Relaxed crystal structures

Ta3CN2 (P-62m), relaxed in r2SCAN:
{"group": "P-62m", "cell": {"a": 5.147, "c": 2.87}, "sites": [["C", "1a", 0, 0, 0], ["N", "2c", "1/3", "2/3", 0], ["Ta", "3g", 0.3327, 0, 0.5]]}

Ta3WC3 (R3m), relaxed in r2SCAN:
{"group": "R3m", "cell": {"a": 3.126, "c": 29.794}, "sites": [["W", "3a", 0, 0, 0.127], ["Ta", "3a", 0, 0, 0.8745], ["Ta", "3a", 0, 0, 0.7137], ["Ta", "3a", 0, 0, 0.2906], ["C", "3a", 0, 0, 0.0026], ["C", "3a", 0, 0, 0.4237], ["C", "3a", 0, 0, 0.5812]]}

Ta5WC3 (P3m1), relaxed in r2SCAN:
{"group": "P3m1", "cell": {"a": 3.103, "c": 14.642}, "sites": [["C", "1a", 0, 0, 0], ["W", "1b", "1/3", "2/3", 0.0793], ["Ta", "1c", "2/3", "1/3", 0.2394], ["C", "1a", 0, 0, 0.3247], ["Ta", "1b", "1/3", "2/3", 0.4102], ["Ta", "1c", "2/3", "1/3", 0.5774], ["C", "1a", 0, 0, 0.6628], ["Ta", "1b", "1/3", "2/3", 0.7483], ["Ta", "1c", "2/3", "1/3", 0.9151]]}

Ta4CO (P-3m1), relaxed in r2SCAN:
{"group": "P-3m1", "cell": {"a": 3.033, "c": 10.307}, "sites": [["C", "1a", 0, 0, 0], ["O", "1b", 0, 0, 0.5], ["Ta", "2d", "1/3", "2/3", 0.1227], ["Ta", "2d", "1/3", "2/3", 0.64]]}

Ta3B2C (Cmmm), relaxed in r2SCAN:
{"group": "Cmmm", "cell": {"a": 3.145, "b": 13.373, "c": 3.247}, "sites": [["Ta", "2a", 0, 0, 0], ["C", "2c", 0.5, 0, 0.5], ["Ta", "4j", 0, 0.3444, 0.5], ["B", "4i", 0, 0.2095, 0]]}

Ta6C2N (P-31m), relaxed in r2SCAN:
{"group": "P-31m", "cell": {"a": 5.365, "c": 4.903}, "sites": [["Ta", "6k", 0.3383, 0, 0.2446], ["N", "1a", 0, 0, 0], ["C", "2d", "1/3", "2/3", 0.5]]}

Ta6C2N (P312), relaxed in r2SCAN:
{"group": "P312", "cell": {"a": 5.363, "c": 4.915}, "sites": [["Ta", "6l", 0.3372, 0.001, 0.2475], ["C", "1a", 0, 0, 0], ["C", "1d", "1/3", "2/3", 0.5], ["N", "1f", "2/3", "1/3", 0.5]]}

Ta6C2N (Pbcn), relaxed in r2SCAN:
{"group": "Pbcn", "cell": {"a": 14.706, "b": 6.248, "c": 5.323}, "sites": [["N", "4c", 0, 0.381, 0.25], ["C", "8d", 0.3339, 0.3791, 0.2496], ["Ta", "8d", 0.0803, 0.1209, 0.0782], ["Ta", "8d", 0.4145, 0.1225, 0.0802], ["Ta", "8d", 0.747, 0.1179, 0.078]]}
